Relaxed surfaces of Nb5Mo (C2/m)

Miller indices refer to the conventional cell with roughly a = 13.9 Å, b = 4.7 Å, c = 8.0 Å, beta = 124.6°. A slab's termination, or an adsorbate's site, needn't be the most stable one. Unless it was free, the lattice is the bulk crystal's, which may come from another functional.

A (010) slab (8 Mo and 40 Nb atoms), relaxed in RPBE:
48
Lattice="8.1252 0 0 0.01 11.4053 0 0 0 21.7568" pbc="T T F"
Nb 0.005 5.703 7.405
Nb 0 0 7.467
Nb 5.386 0.914 7.479
Nb 0.071 2.848 7.488
Nb 5.441 3.799 7.476
Nb 2.682 4.684 7.489
Nb 5.454 6.721 7.489
Nb 2.694 7.606 7.476
Nb 8.065 8.557 7.488
Nb 2.749 10.492 7.479
Mo 2.717 1.89 7.568
Mo 5.418 9.515 7.568
Nb 4.063 0 9.732
Nb 1.369 0.983 9.718
Nb 6.77 1.888 9.691
Nb 4.037 2.846 9.711
Mo 1.351 3.806 9.681
Nb 6.791 4.76 9.675
Nb 4.068 5.703 9.672
Nb 1.345 6.645 9.675
Mo 6.784 7.599 9.681
Nb 4.098 8.559 9.711
Nb 1.365 9.517 9.691
Nb 6.766 10.422 9.718
Nb 0.03 2.857 12.046
Nb 2.699 4.719 12.039
Nb 0.005 5.703 12.025
Nb 5.437 6.686 12.039
Nb 8.105 8.549 12.046
Nb 0 0 12.085
Nb 5.402 0.942 12.081
Mo 2.716 1.897 12.076
Nb 5.423 3.814 12.066
Nb 2.713 7.591 12.066
Mo 5.419 9.509 12.076
Nb 2.733 10.463 12.081
Mo 1.35 3.812 14.189
Mo 6.785 7.593 14.189
Nb 1.386 1.018 14.268
Nb 6.752 1.904 14.281
Nb 3.997 2.855 14.269
Nb 6.807 4.789 14.277
Nb 4.068 5.703 14.289
Nb 1.329 6.616 14.277
Nb 4.138 8.551 14.269
Nb 1.383 9.502 14.281
Nb 6.749 10.387 14.268
Nb 4.063 0 14.351

A (010) slab with N added as an adsorbate (8 Mo, 1 N and 40 Nb atoms), relaxed in RPBE with the first 24 atoms held:
49
Lattice="8.1252 0 0 0.01 11.4053 0 0 0 21.7568" pbc="T T F"
Nb 0 0 6.217
Nb 5.386 0.914 6.229
Nb 0.071 2.848 6.238
Nb 5.441 3.799 6.226
Nb 2.682 4.684 6.239
Nb 0.005 5.703 6.155
Nb 5.454 6.721 6.239
Nb 2.694 7.606 6.226
Nb 8.065 8.557 6.238
Nb 2.749 10.492 6.229
Mo 2.717 1.89 6.318
Mo 5.418 9.515 6.318
Nb 6.77 1.888 8.441
Mo 1.351 3.806 8.431
Nb 6.791 4.76 8.425
Nb 4.068 5.703 8.422
Nb 1.345 6.645 8.425
Mo 6.784 7.599 8.431
Nb 1.365 9.517 8.441
Nb 4.063 0 8.482
Nb 1.369 0.983 8.468
Nb 4.037 2.846 8.461
Nb 4.098 8.559 8.461
Nb 6.766 10.422 8.468
Nb 5.411 0.933 10.829
Mo 2.765 1.934 10.778
Nb 0.057 2.86 10.803
Nb 5.452 3.81 10.82
Nb 2.713 4.731 10.777
Nb 0.005 5.703 10.767
Nb 5.422 6.674 10.777
Nb 2.683 7.595 10.82
Nb 8.079 8.545 10.803
Mo 5.37 9.471 10.778
Nb 2.724 10.472 10.829
Nb 0 0 10.889
Mo 1.374 3.912 12.949
Mo 6.761 7.493 12.949
Nb 6.824 1.808 13.031
Nb 4.084 2.932 13.044
Nb 4.051 8.473 13.044
Nb 1.311 9.598 13.031
Nb 4.063 0 13.133
Nb 1.63 1.19 13.06
Nb 6.801 4.796 13.052
Nb 4.068 5.703 13.075
Nb 1.334 6.609 13.052
Nb 6.505 10.215 13.06
N 0 0 13.274

A (010) slab with N added as an adsorbate (8 Mo, 1 N and 40 Nb atoms), relaxed in RPBE with the first 24 atoms held:
49
Lattice="8.1252 0 0 0.01 11.4053 0 0 0 21.7568" pbc="T T F"
Nb 0 0 6.217
Nb 5.386 0.914 6.229
Nb 0.071 2.848 6.238
Nb 5.441 3.799 6.226
Nb 2.682 4.684 6.239
Nb 0.005 5.703 6.155
Nb 5.454 6.721 6.239
Nb 2.694 7.606 6.226
Nb 8.065 8.557 6.238
Nb 2.749 10.492 6.229
Mo 2.717 1.89 6.318
Mo 5.418 9.515 6.318
Nb 6.77 1.888 8.441
Mo 1.351 3.806 8.431
Nb 6.791 4.76 8.425
Nb 4.068 5.703 8.422
Nb 1.345 6.645 8.425
Mo 6.784 7.599 8.431
Nb 1.365 9.517 8.441
Nb 4.063 0 8.482
Nb 1.369 0.983 8.468
Nb 4.037 2.846 8.461
Nb 4.098 8.559 8.461
Nb 6.766 10.422 8.468
Nb 5.382 6.644 10.739
Nb 0.021 0.001 10.837
Nb 5.419 0.938 10.841
Mo 2.723 1.911 10.808
Nb 0.023 2.852 10.788
Nb 5.409 3.801 10.799
Nb 2.672 4.724 10.79
Nb 8.099 5.708 10.781
Nb 2.703 7.595 10.815
Nb 8.113 8.555 10.835
Mo 5.435 9.492 10.827
Nb 2.786 10.495 10.788
Mo 1.346 3.8 12.948
Nb 1.383 1.101 13.024
Nb 3.991 2.877 13.035
Nb 1.256 6.675 13.02
Mo 6.511 7.407 12.985
Nb 6.805 10.316 13.006
Nb 4.114 0.063 13.138
Nb 6.722 1.897 13.061
Nb 6.793 4.702 13.053
Nb 4.015 5.631 13.101
Nb 4.134 8.515 13.065
Nb 1.663 9.681 13.111
N 0.011 8.531 13.25
